Relaxed structures: Ima2 Ca2Al2O5(010) on Ima2 Ca2Ga2O5(010)

1 cell of Ca2Al2O5(010) on 1 of Ca2Ga2O5(010), with [001] along [001]; the film is strained by +2.5% and +1.4% in the plane and −1.0% along its normal. The learned potential PET-MAD placed the film on the substrate, for up to three pairs of terminations. DFT then relaxed up to 6 Å on each side of the interface, with the rest of the substrate held and the rest of the film rigid, and the same atoms of each slab alone.

The interface (28 Al, 56 Ca, 28 Ga and 140 O atoms), relaxed in r2SCAN+rVV10:
252
Lattice="5.3456 0 0 0 14.5744 0 0 0 51.2" pbc="T T F"
O 1.135 7.356 6.85
O 1.134 14.507 6.851
O 0.627 10.93 7.252
O 3.067 2.041 7.48
O 3.063 5.251 7.477
Ga 2.344 10.927 7.668
Ca 5.335 1.585 7.783
Ca 5.335 5.705 7.775
Ga 2.546 0.203 7.961
Ga 2.546 7.092 7.962
Ca 5.325 8.951 7.973
Ca 5.324 12.91 7.973
Ga 2.588 3.647 8.213
O 3.025 9.343 8.171
O 3.023 12.51 8.173
O 0.711 3.646 8.559
O 4.104 0.163 9.169
O 4.104 7.12 9.172
O 1.469 0.322 9.486
O 1.469 6.966 9.485
O 3.329 3.645 9.949
Ga 5.196 3.645 10.271
O 0.266 9.338 10.277
O 0.263 12.525 10.277
Ca 2.705 8.831 10.483
Ca 2.707 13.031 10.481
Ga 0.074 7.301 10.692
Ga 0.074 14.561 10.694
Ca 2.735 1.608 10.876
Ca 2.733 5.681 10.876
O 0.163 2.063 11.095
O 0.165 5.223 11.098
Ga 5.187 10.931 11.067
O 3.307 10.931 11.366
O 1.402 7.5 12.109
O 4.075 7.5 12.056
O 1.402 14.361 12.109
O 4.075 14.361 12.056
O 0.63 10.931 12.788
O 2.922 2.052 13.082
O 2.922 5.235 13.082
Ga 2.505 10.931 13.086
Ca 0.016 1.56 13.327
Ca 0.016 5.727 13.327
Ga 2.751 0 13.475
Ga 2.751 7.287 13.475
Ca 0.016 8.848 13.623
Ca 0.016 13.014 13.623
Ga 2.505 3.644 13.864
O 2.922 9.339 13.868
O 2.922 12.522 13.868
O 0.63 3.644 14.162
O 1.402 0.213 14.841
O 1.402 7.074 14.841
O 4.075 0.213 14.894
O 4.075 7.074 14.894
O 3.303 3.644 15.573
Ga 5.178 3.644 15.871
O 0.249 9.339 15.867
O 0.249 12.522 15.867
Ca 2.688 8.848 16.112
Ca 2.688 13.014 16.112
Ga 0.078 0 16.26
Ga 0.078 7.287 16.26
Ca 2.688 1.56 16.408
Ca 2.688 5.727 16.408
Ga 5.178 10.931 16.649
O 0.249 2.052 16.654
O 0.249 5.235 16.654
O 3.303 10.931 16.947
O 4.075 7.5 17.626
O 4.075 14.361 17.626
O 1.402 7.5 17.679
O 1.402 14.361 17.679
O 0.63 10.931 18.358
O 2.922 2.052 18.652
O 2.922 5.235 18.652
Ga 2.505 10.931 18.656
Ca 0.016 1.56 18.897
Ca 0.016 5.727 18.897
Ga 2.751 0 19.045
Ga 2.751 7.287 19.045
Ca 0.016 8.848 19.193
Ca 0.016 13.014 19.193
Ga 2.505 3.644 19.434
O 2.922 9.339 19.439
O 2.922 12.522 19.439
O 0.63 3.644 19.732
O 1.407 0.212 20.411
O 1.407 7.075 20.411
O 4.08 0.21 20.456
O 4.08 7.076 20.456
O 3.3 3.643 21.142
Ga 5.174 3.643 21.433
O 0.247 9.342 21.429
O 0.247 12.518 21.429
Ca 2.689 8.845 21.667
Ca 2.689 13.015 21.667
Ga 0.08 7.289 21.82
Ga 0.08 14.571 21.819
Ca 2.692 1.556 21.971
Ca 2.692 5.731 21.971
O 0.242 2.057 22.217
O 0.242 5.23 22.217
Ga 5.17 10.93 22.201
O 3.298 10.93 22.491
O 1.407 7.497 23.23
O 4.079 7.499 23.181
O 1.407 14.363 23.23
O 4.079 14.36 23.181
O 0.62 10.93 23.909
O 2.903 2.037 24.22
O 2.902 5.248 24.22
Ga 2.493 10.93 24.186
Ca 0.028 1.55 24.449
Ca 0.029 5.735 24.449
Ga 2.755 7.305 24.596
Ga 2.755 14.555 24.596
Ca 0.022 8.852 24.748
Ca 0.023 13.008 24.748
Ga 2.498 3.642 24.963
O 2.904 9.348 24.975
O 2.903 12.512 24.974
O 0.638 3.642 25.304
O 1.391 0.17 25.96
O 4.118 0.167 25.991
O 1.391 7.115 25.959
O 4.118 7.117 25.991
O 3.388 3.642 26.622
Al 5.17 3.642 26.903
O 0.175 9.338 27.02
O 0.176 12.52 27.02
Ca 2.733 8.844 27.206
Ca 2.733 13.015 27.205
Al 0.094 0.019 27.311
Al 0.094 7.266 27.311
Ca 2.724 1.567 27.419
Ca 2.724 5.717 27.419
O 0.181 2.071 27.605
O 0.181 5.213 27.605
Al 5.18 10.929 27.688
O 3.41 10.93 28.029
O 1.428 7.417 28.646
O 4.1 7.416 28.626
O 1.428 14.441 28.647
O 4.1 14.442 28.627
O 0.733 10.929 29.243
Al 2.504 10.929 29.573
O 2.837 2.05 29.689
O 2.838 5.233 29.688
Ca 0.065 1.564 29.861
Ca 0.066 5.72 29.861
Al 2.77 0.005 29.967
Al 2.771 7.278 29.967
Ca 0.067 8.846 30.072
Ca 0.066 13.011 30.071
O 2.836 9.34 30.248
O 2.836 12.519 30.249
Al 2.504 3.642 30.355
O 0.736 3.642 30.688
O 1.429 0.135 31.289
O 4.101 0.135 31.308
O 1.429 7.148 31.288
O 4.101 7.149 31.308
O 3.408 3.642 31.899
Al 5.177 3.642 32.23
O 0.164 12.52 32.347
O 0.164 9.336 32.35
Ca 2.74 8.843 32.514
Ca 2.739 13.015 32.516
Al 0.098 7.286 32.627
Al 0.098 14.572 32.625
Ca 2.74 1.555 32.737
Ca 2.74 5.729 32.737
O 0.166 2.05 32.903
O 0.163 5.233 32.905
Al 5.177 10.929 33.022
O 3.408 10.929 33.352
O 4.101 7.421 33.95
O 4.101 14.437 33.949
O 1.429 7.422 33.97
O 1.428 14.436 33.971
O 0.735 10.929 34.567
Al 2.504 10.929 34.897
O 2.836 2.049 35.017
O 2.836 5.233 35.014
Ca 0.067 1.556 35.182
Ca 0.066 5.728 35.183
Al 2.77 -0.001 35.294
Al 2.77 7.285 35.293
Ca 0.067 8.842 35.404
Ca 0.067 13.016 35.404
O 2.838 9.338 35.57
O 2.835 12.52 35.573
Al 2.504 3.642 35.69
O 0.735 3.642 36.02
O 1.428 0.134 36.617
O 4.102 0.134 36.637
O 1.428 7.15 36.616
O 4.1 7.149 36.638
O 3.408 3.642 37.234
Al 5.177 3.642 37.565
O 0.164 9.336 37.685
O 0.164 12.52 37.682
Ca 2.74 8.843 37.849
Ca 2.739 13.015 37.851
Al 0.098 7.286 37.962
Al 0.098 14.572 37.96
Ca 2.74 1.555 38.072
Ca 2.74 5.729 38.072
O 0.166 2.05 38.238
O 0.163 5.233 38.24
Al 5.177 10.929 38.357
O 3.408 10.929 38.688
O 4.078 7.432 39.241
O 4.092 14.451 39.227
O 1.415 7.432 39.316
O 1.405 14.408 39.396
O 0.761 10.931 39.899
O 2.682 2.031 40.341
O 2.812 5.169 40.297
Al 2.529 10.949 40.266
Ca 0.139 1.601 40.455
Ca 0.079 5.705 40.489
Al 2.751 7.284 40.619
Al 2.841 14.519 40.578
Ca 0.063 8.807 40.766
O 2.897 12.571 40.932
Ca 0.13 12.954 40.931
Al 2.483 3.627 41.041
O 2.883 9.372 40.966
O 0.715 3.657 41.395
O 4.103 0.318 41.808
O 4.101 7.06 41.79
O 1.43 7.122 41.98
O 1.341 0.033 42.352
O 3.399 3.616 42.611
O 0.58 11.88 42.916
Al 5.175 3.717 42.953
Al 5.155 0.44 43.24
Al 5.084 7.125 43.268
Ca 2.584 8.879 43.29
O 0.219 8.985 43.296
Ca 2.667 12.807 43.342
Ca 2.569 5.687 43.38
Ca 2.612 1.562 43.479
O 0.256 2.151 43.644
O 0.211 5.317 43.571
Al 5.051 10.609 43.601
O 3.431 10.823 43.995
O 3.922 14.511 44.345
O 3.684 7.247 44.353

The strained slab of Ima2 Ca2Al2O5(010) alone (28 Al, 28 Ca and 70 O atoms), relaxed in r2SCAN+rVV10:
126
Lattice="5.3456 0 0 0 14.5744 0 0 0 32" pbc="T T F"
O 3.928 0.077 6.957
O 3.664 7.34 6.951
O 3.419 3.761 7.31
O 0.254 12.422 7.646
Al 5.04 3.966 7.702
O 0.201 9.253 7.739
Ca 2.613 13.02 7.782
Ca 2.664 1.775 7.945
Ca 2.56 8.894 7.94
O 0.217 5.594 7.979
Ca 2.573 5.7 7.993
Al 5.07 7.448 8.023
Al 5.156 14.132 8.054
Al 5.168 10.862 8.339
O 0.571 2.695 8.379
O 3.392 10.975 8.677
O 1.347 14.544 8.928
O 1.426 7.442 9.314
O 4.103 7.502 9.51
O 4.113 14.246 9.49
O 0.707 10.919 9.898
Al 2.478 10.961 10.249
O 2.86 5.206 10.334
Ca 0.132 1.615 10.361
O 2.893 2 10.358
Ca 0.072 5.766 10.527
Al 2.84 0.037 10.714
Al 2.749 7.251 10.67
Ca 0.076 8.87 10.808
Ca 0.143 12.971 10.845
O 2.671 12.559 10.945
Al 2.521 3.618 11.029
O 2.82 9.422 10.991
O 0.753 3.639 11.39
O 1.4 0.161 11.891
O 1.411 7.139 11.972
O 4.087 0.116 12.066
O 4.073 7.133 12.051
O 3.405 3.64 12.605
Al 5.174 3.64 12.936
O 0.161 9.335 13.056
O 0.161 12.519 13.052
Ca 2.737 8.841 13.22
Ca 2.736 13.013 13.221
Al 0.095 7.284 13.333
Al 0.095 14.57 13.331
Ca 2.737 1.553 13.442
Ca 2.737 5.727 13.443
O 0.163 2.049 13.609
O 0.16 5.231 13.611
Al 5.174 10.927 13.728
O 3.405 10.928 14.058
O 1.426 7.42 14.676
O 4.098 7.419 14.655
O 1.425 14.435 14.677
O 4.098 14.435 14.655
O 0.733 10.927 15.273
Al 2.501 10.927 15.603
O 2.834 2.047 15.723
O 2.834 5.231 15.72
Ca 0.065 1.554 15.888
Ca 0.064 5.726 15.889
Al 2.768 7.283 15.999
Al 2.768 14.572 16
Ca 0.064 8.84 16.11
Ca 0.064 13.014 16.11
O 2.836 9.336 16.276
O 2.833 12.518 16.279
Al 2.502 3.64 16.395
O 0.733 3.641 16.726
O 1.426 0.132 17.323
O 4.099 0.133 17.343
O 1.425 7.148 17.322
O 4.098 7.147 17.344
O 3.405 3.64 17.94
Al 5.174 3.64 18.27
O 0.161 9.335 18.391
O 0.161 12.519 18.387
Ca 2.737 8.841 18.555
Ca 2.736 13.013 18.556
Al 0.095 7.284 18.668
Al 0.095 14.57 18.666
Ca 2.737 1.553 18.777
Ca 2.737 5.727 18.778
O 0.163 2.049 18.944
O 0.16 5.231 18.946
Al 5.174 10.927 19.063
O 3.405 10.928 19.393
O 4.075 7.431 19.947
O 4.089 14.449 19.933
O 1.412 7.431 20.022
O 1.403 14.407 20.102
O 0.758 10.93 20.604
O 2.679 2.03 21.047
O 2.809 5.168 21.003
Al 2.526 10.948 20.971
Ca 0.137 1.6 21.16
Ca 0.077 5.703 21.194
Al 2.749 7.283 21.325
Al 2.839 14.518 21.284
Ca 0.06 8.805 21.472
O 2.894 12.569 21.638
Ca 0.128 12.953 21.636
Al 2.48 3.625 21.747
O 2.881 9.371 21.672
O 0.713 3.656 22.101
O 4.1 0.317 22.514
O 4.098 7.059 22.496
O 1.427 7.12 22.686
O 1.338 0.032 23.058
O 3.397 3.615 23.317
O 0.578 11.879 23.622
Al 5.172 3.715 23.659
Al 5.153 0.438 23.945
Al 5.081 7.123 23.974
Ca 2.581 8.877 23.995
O 0.216 8.983 24.002
Ca 2.665 12.806 24.048
Ca 2.567 5.685 24.085
Ca 2.61 1.561 24.185
O 0.253 2.149 24.349
O 0.208 5.316 24.276
Al 5.048 10.608 24.306
O 3.428 10.821 24.701
O 3.681 7.246 25.058
O 3.919 14.509 25.051

The interface (28 Al, 56 Ca, 28 Ga and 140 O atoms), relaxed in r2SCAN+rVV10:
252
Lattice="5.3456 0 0 0 14.5744 0 0 0 51.2" pbc="T T F"
O 4.321 14.499 6.819
O 0.966 7.349 6.885
O 0.661 10.903 7.206
O 2.605 2.127 7.433
O 2.974 5.313 7.52
Ca 0.232 1.568 7.672
Ga 2.335 10.752 7.707
Ca 5.219 5.728 7.85
Ga 3.002 0.343 7.96
Ga 2.431 7.142 7.963
Ca 5.245 8.951 7.998
Ca 5.266 12.844 8.001
O 2.944 9.092 8.101
Ga 2.473 3.733 8.28
O 3.184 12.1 8.452
O 0.593 3.687 8.592
O 1.438 0.03 8.938
O 4.076 7.094 9.313
O 4.079 0.369 9.511
O 1.45 6.929 9.532
O 3.296 3.6 9.975
Ga 5.17 3.606 10.31
O 0.281 9.372 10.279
O 0.256 12.562 10.347
Ca 2.694 8.796 10.534
Ca 2.703 12.98 10.474
Ga 0.06 7.274 10.727
Ga 0.077 14.538 10.744
Ca 2.679 1.587 10.922
Ca 2.76 5.681 10.909
O 0.342 2.029 11.081
Ga 5.182 10.939 11.104
O 0.127 5.17 11.169
O 3.311 10.913 11.417
O 1.402 7.5 12.147
O 4.075 7.5 12.094
O 1.402 14.361 12.147
O 4.075 14.361 12.094
O 0.63 10.931 12.826
O 2.922 2.052 13.12
O 2.922 5.235 13.12
Ga 2.505 10.931 13.124
Ca 0.016 1.56 13.365
Ca 0.016 5.727 13.365
Ga 2.751 0 13.513
Ga 2.751 7.287 13.513
Ca 0.016 8.848 13.661
Ca 0.016 13.014 13.661
Ga 2.505 3.644 13.902
O 2.922 9.339 13.907
O 2.922 12.522 13.907
O 0.63 3.644 14.2
O 1.402 0.213 14.879
O 4.075 0.213 14.932
O 1.402 7.074 14.879
O 4.075 7.074 14.932
O 3.303 3.644 15.611
Ga 5.178 3.644 15.909
O 0.249 9.339 15.905
O 0.249 12.522 15.905
Ca 2.688 8.848 16.15
Ca 2.688 13.014 16.15
Ga 0.078 0 16.298
Ga 0.078 7.287 16.298
Ca 2.688 1.56 16.446
Ca 2.688 5.727 16.446
O 0.249 2.052 16.692
O 0.249 5.235 16.692
Ga 5.178 10.931 16.687
O 3.303 10.931 16.985
O 1.402 7.5 17.717
O 4.075 7.5 17.664
O 1.402 14.361 17.717
O 4.075 14.361 17.664
O 0.63 10.931 18.396
O 2.922 2.052 18.69
O 2.922 5.235 18.69
Ga 2.505 10.931 18.694
Ca 0.016 1.56 18.935
Ca 0.016 5.727 18.935
Ga 2.751 0 19.083
Ga 2.751 7.287 19.083
Ca 0.016 8.848 19.231
Ca 0.016 13.014 19.231
Ga 2.505 3.644 19.473
O 2.922 9.339 19.477
O 2.922 12.522 19.477
O 0.63 3.644 19.77
O 1.409 0.21 20.449
O 4.08 0.212 20.494
O 1.409 7.076 20.45
O 4.079 7.074 20.495
O 3.298 3.643 21.185
Ga 5.175 3.643 21.475
O 0.245 9.339 21.468
O 0.244 12.521 21.467
Ca 2.687 8.841 21.701
Ca 2.686 13.018 21.701
Ga 0.079 0.004 21.854
Ga 0.079 7.281 21.855
Ca 2.689 1.556 22.022
Ca 2.69 5.729 22.022
O 0.246 2.051 22.248
O 0.246 5.234 22.248
Ga 5.168 10.93 22.232
O 3.295 10.93 22.519
O 4.068 7.491 23.213
O 4.067 14.368 23.212
O 1.402 7.494 23.27
O 1.402 14.365 23.269
O 0.619 10.929 23.94
Ga 2.493 10.929 24.213
O 2.919 2.05 24.301
O 2.919 5.233 24.301
Ca 5.33 1.537 24.486
Ca 5.33 5.747 24.486
Ga 2.752 7.321 24.637
Ga 2.752 14.538 24.637
Ca 0.03 8.855 24.776
Ca 0.029 13.003 24.776
Ga 2.364 3.642 24.957
O 2.896 9.35 25.006
O 2.896 12.508 25.005
O 0.44 3.642 25.171
O 4.161 0.122 26.013
O 1.435 0.175 26.007
O 1.434 7.108 26.007
O 4.161 7.161 26.013
O 2.374 3.641 26.855
Al 0.548 3.641 26.972
O 0.121 9.335 27.058
O 0.121 12.522 27.058
Ca 2.851 8.844 27.245
Ca 2.85 13.013 27.244
Al 0.161 7.291 27.338
Al 0.161 14.566 27.338
Ca 2.93 1.551 27.455
Ca 2.93 5.731 27.455
O 0.041 2.084 27.599
O 0.041 5.198 27.599
Al 0.433 10.928 27.73
O 2.203 10.929 28.064
O 1.507 7.406 28.654
O 4.186 7.425 28.685
O 4.186 14.431 28.685
O 1.507 14.451 28.654
O 4.874 10.928 29.276
Al 3.104 10.929 29.609
O 2.776 2.038 29.735
O 2.776 5.243 29.735
Ca 0.194 1.563 29.881
Ca 0.194 5.719 29.88
Al 2.836 0.013 30.002
Al 2.836 7.268 30.002
Ca 0.198 8.844 30.109
Ca 0.198 13.011 30.107
O 2.765 9.34 30.28
O 2.765 12.517 30.28
Al 3.106 3.641 30.384
O 4.877 3.641 30.714
O 1.504 0.133 31.339
O 4.178 0.132 31.323
O 1.504 7.149 31.339
O 4.178 7.149 31.322
O 2.199 3.641 31.93
Al 0.43 3.641 32.261
O 0.098 9.335 32.381
O 0.098 12.519 32.378
Ca 2.867 8.842 32.545
Ca 2.868 13.014 32.547
Al 0.164 7.285 32.658
Al 0.164 14.571 32.657
Ca 2.867 1.554 32.768
Ca 2.867 5.728 32.768
O 0.096 2.049 32.934
O 0.099 5.232 32.936
Al 0.43 10.928 33.053
O 2.199 10.928 33.383
O 1.506 7.42 33.981
O 4.178 7.421 34.001
O 1.506 14.436 33.98
O 4.179 14.435 34.002
O 4.872 10.928 34.598
Al 3.103 10.928 34.928
O 2.771 2.048 35.048
O 2.771 5.232 35.045
Ca 0.194 1.555 35.213
Ca 0.195 5.727 35.214
Al 2.836 7.284 35.324
Al 2.836 14.572 35.325
Ca 0.194 8.841 35.435
Ca 0.194 13.015 35.435
O 2.769 9.337 35.602
O 2.772 12.519 35.604
Al 3.103 3.641 35.721
O 4.872 3.641 36.051
O 4.179 0.133 36.648
O 4.179 7.149 36.648
O 1.505 0.133 36.669
O 1.506 7.148 36.669
O 2.199 3.641 37.265
Al 0.43 3.641 37.596
O 0.098 9.335 37.716
O 0.098 12.519 37.713
Ca 2.867 8.842 37.88
Ca 2.868 13.014 37.882
Al 0.164 7.285 37.993
Al 0.164 14.571 37.991
Ca 2.867 1.554 38.103
Ca 2.867 5.728 38.103
O 0.096 2.049 38.269
O 0.099 5.232 38.271
Al 0.43 10.928 38.388
O 2.199 10.928 38.719
O 1.529 7.431 39.272
O 4.192 7.431 39.347
O 1.515 14.45 39.258
O 4.202 14.407 39.427
O 4.846 10.931 39.93
O 2.795 5.168 40.328
Al 3.078 10.948 40.297
O 2.925 2.03 40.372
Ca 0.122 1.601 40.486
Ca 0.182 5.704 40.52
Al 2.765 14.518 40.609
Al 2.856 7.283 40.65
Ca 0.199 8.806 40.797
O 2.724 9.371 40.997
O 2.71 12.57 40.963
Ca 0.131 12.953 40.962
Al 3.124 3.626 41.072
O 4.891 3.657 41.426
O 1.504 0.317 41.839
O 1.506 7.059 41.821
O 4.177 7.121 42.011
O 4.266 0.032 42.383
O 2.208 3.615 42.642
O 5.027 11.879 42.947
Al 0.432 3.716 42.984
Al 0.452 0.439 43.271
Al 0.523 7.124 43.299
Ca 3.023 8.878 43.321
O 0.042 8.984 43.327
Ca 3.037 5.686 43.411
Ca 2.939 12.806 43.373
Ca 2.995 1.561 43.51
O 0.05 5.316 43.602
Al 0.556 10.608 43.632
O 0.006 2.15 43.675
O 2.176 10.822 44.026
O 1.923 7.246 44.384
O 1.685 14.51 44.376

The interface (28 Al, 56 Ca, 28 Ga and 140 O atoms), relaxed in r2SCAN+rVV10:
252
Lattice="5.3456 0 0 0 14.5744 0 0 0 51.2" pbc="T T F"
O 4.294 7.371 6.827
O 4.292 14.496 6.827
O 0.68 10.931 7.222
O 2.547 2.04 7.5
O 2.545 5.252 7.499
Ca 0.135 1.558 7.704
Ca 0.135 5.734 7.705
Ga 2.343 10.93 7.811
Ga 2.946 0.212 8.003
Ga 2.948 7.081 8.004
Ca 5.263 8.989 8.012
Ca 5.263 12.876 8.009
Ga 2.386 3.646 8.318
O 3.023 9.388 8.369
O 3.023 12.471 8.369
O 0.476 3.645 8.594
O 1.366 0.091 9.079
O 1.368 7.196 9.084
O 4.041 0.398 9.526
O 4.044 6.891 9.526
O 3.253 3.644 10.007
Ga 5.131 3.643 10.32
O 0.219 9.327 10.337
O 0.214 12.536 10.335
Ca 2.695 8.833 10.553
Ca 2.697 13.03 10.551
Ga 0.078 7.297 10.714
Ga 0.078 14.568 10.713
Ca 2.647 1.607 10.911
Ca 2.647 5.682 10.91
O 0.302 2.079 11.12
O 0.3 5.208 11.122
Ga 5.162 10.932 11.111
O 3.288 10.931 11.407
O 1.402 7.5 12.139
O 4.075 7.5 12.086
O 1.402 14.361 12.139
O 4.075 14.361 12.086
O 0.63 10.931 12.818
O 2.922 2.052 13.112
O 2.922 5.235 13.112
Ga 2.505 10.931 13.116
Ca 0.016 1.56 13.357
Ca 0.016 5.727 13.357
Ga 2.751 0 13.505
Ga 2.751 7.287 13.505
Ca 0.016 8.848 13.653
Ca 0.016 13.014 13.653
Ga 2.505 3.644 13.894
O 2.922 9.339 13.898
O 2.922 12.522 13.898
O 0.63 3.644 14.192
O 1.402 0.213 14.871
O 4.075 0.213 14.924
O 1.402 7.074 14.871
O 4.075 7.074 14.924
O 3.303 3.644 15.603
Ga 5.178 3.644 15.901
O 0.249 9.339 15.897
O 0.249 12.522 15.897
Ca 2.688 8.848 16.142
Ca 2.688 13.014 16.142
Ga 0.078 0 16.29
Ga 0.078 7.287 16.29
Ca 2.688 1.56 16.438
Ca 2.688 5.727 16.438
O 0.249 2.052 16.683
O 0.249 5.235 16.683
Ga 5.178 10.931 16.679
O 3.303 10.931 16.977
O 1.402 7.5 17.709
O 4.075 7.5 17.656
O 1.402 14.361 17.709
O 4.075 14.361 17.656
O 0.63 10.931 18.388
O 2.922 2.052 18.682
O 2.922 5.235 18.682
Ga 2.505 10.931 18.686
Ca 0.016 1.56 18.927
Ca 0.016 5.727 18.927
Ga 2.751 0 19.075
Ga 2.751 7.287 19.075
Ca 0.016 8.848 19.223
Ca 0.016 13.014 19.223
Ga 2.505 3.644 19.464
O 2.922 9.339 19.469
O 2.922 12.522 19.469
O 0.63 3.644 19.762
O 1.409 0.211 20.441
O 1.409 7.076 20.441
O 4.08 0.212 20.486
O 4.08 7.075 20.486
O 3.298 3.643 21.177
Ga 5.175 3.643 21.467
O 0.245 9.34 21.459
O 0.245 12.521 21.459
Ca 2.687 8.842 21.693
Ca 2.687 13.019 21.693
Ga 0.079 0.005 21.846
Ga 0.079 7.282 21.846
Ca 2.69 1.556 22.014
Ca 2.69 5.73 22.014
O 0.246 2.051 22.239
O 0.246 5.235 22.239
Ga 5.168 10.93 22.224
O 3.295 10.93 22.511
O 4.068 7.492 23.204
O 4.068 14.368 23.204
O 1.403 7.495 23.261
O 1.403 14.366 23.261
O 0.62 10.93 23.932
Ga 2.493 10.93 24.204
O 2.92 2.051 24.293
O 2.92 5.234 24.293
Ca 5.331 1.538 24.478
Ca 5.331 5.748 24.478
Ga 2.753 7.322 24.629
Ga 2.753 14.538 24.628
Ca 0.03 8.856 24.768
Ca 0.031 13.004 24.767
Ga 2.365 3.643 24.949
O 2.897 9.351 24.997
O 2.896 12.509 24.997
O 0.441 3.643 25.163
O 4.162 0.123 26.005
O 1.435 0.176 25.999
O 1.435 7.109 25.998
O 4.162 7.162 26.004
O 2.374 3.643 26.847
Al 0.549 3.643 26.963
O 0.122 9.336 27.05
O 0.122 12.523 27.05
Ca 2.852 8.845 27.237
Ca 2.852 13.014 27.236
Al 0.162 7.292 27.33
Al 0.162 14.566 27.329
Ca 2.931 1.553 27.447
Ca 2.931 5.733 27.446
O 0.042 2.086 27.591
O 0.042 5.2 27.59
Al 0.434 10.93 27.721
O 2.204 10.93 28.055
O 1.508 7.407 28.646
O 1.508 14.452 28.646
O 4.186 7.427 28.677
O 4.187 14.432 28.677
O 4.875 10.93 29.268
Al 3.105 10.93 29.601
O 2.778 2.04 29.727
O 2.777 5.244 29.726
Ca 0.195 1.564 29.871
Ca 0.194 5.721 29.872
Al 2.837 0.014 29.994
Al 2.837 7.269 29.994
Ca 0.2 8.846 30.101
Ca 0.2 13.013 30.099
O 2.766 9.341 30.272
O 2.766 12.519 30.272
Al 3.107 3.642 30.376
O 4.878 3.643 30.705
O 1.505 0.135 31.331
O 4.179 0.134 31.314
O 1.505 7.151 31.331
O 4.179 7.151 31.313
O 2.2 3.642 31.922
Al 0.431 3.642 32.253
O 0.099 9.337 32.373
O 0.099 12.521 32.369
Ca 2.868 8.843 32.537
Ca 2.869 13.015 32.538
Al 0.165 7.287 32.65
Al 0.165 14.572 32.648
Ca 2.868 1.555 32.759
Ca 2.868 5.729 32.76
O 0.097 2.051 32.926
O 0.1 5.233 32.928
Al 0.431 10.929 33.045
O 2.2 10.93 33.375
O 1.507 7.422 33.972
O 4.179 7.422 33.993
O 1.507 14.437 33.972
O 4.18 14.437 33.993
O 4.873 10.929 34.59
Al 3.104 10.93 34.92
O 2.772 2.049 35.04
O 2.772 5.234 35.037
Ca 0.195 1.556 35.205
Ca 0.196 5.728 35.206
Al 2.837 -0.001 35.317
Al 2.837 7.285 35.316
Ca 0.196 8.842 35.427
Ca 0.196 13.016 35.427
O 2.77 9.338 35.593
O 2.773 12.521 35.596
Al 3.104 3.642 35.712
O 4.873 3.643 36.043
O 4.18 0.134 36.64
O 4.18 7.15 36.639
O 1.506 0.135 36.66
O 1.508 7.15 36.661
O 2.2 3.642 37.257
Al 0.431 3.642 37.587
O 0.099 9.337 37.708
O 0.099 12.521 37.704
Ca 2.868 8.843 37.872
Ca 2.869 13.015 37.873
Al 0.165 7.287 37.985
Al 0.165 14.572 37.983
Ca 2.868 1.555 38.094
Ca 2.868 5.729 38.095
O 0.097 2.051 38.261
O 0.1 5.233 38.263
Al 0.431 10.929 38.38
O 2.2 10.93 38.71
O 1.53 7.433 39.264
O 4.193 7.433 39.339
O 1.516 14.451 39.25
O 4.203 14.409 39.419
O 4.847 10.932 39.921
O 2.796 5.17 40.32
Al 3.079 10.95 40.288
O 2.926 2.032 40.364
Ca 0.123 1.602 40.477
Ca 0.183 5.705 40.511
Al 2.857 7.285 40.642
Al 2.767 14.52 40.601
Ca 0.2 8.807 40.789
O 2.725 9.373 40.989
O 2.711 12.571 40.955
Ca 0.132 12.955 40.953
Al 3.125 3.627 41.064
O 4.893 3.658 41.418
O 1.505 0.319 41.831
O 1.507 7.061 41.813
O 4.178 7.122 42.003
O 4.267 0.034 42.375
O 2.209 3.617 42.633
O 5.028 11.881 42.939
Al 0.433 3.717 42.976
Al 0.453 0.44 43.262
Al 0.524 7.125 43.291
Ca 3.024 8.88 43.312
O 0.043 8.985 43.319
Ca 3.039 5.688 43.402
Ca 2.94 12.808 43.365
Ca 2.996 1.563 43.502
O 0.051 5.318 43.593
Al 0.557 10.61 43.623
O 0.007 2.151 43.666
O 2.177 10.824 44.018
O 1.924 7.248 44.375
O 1.686 14.511 44.368
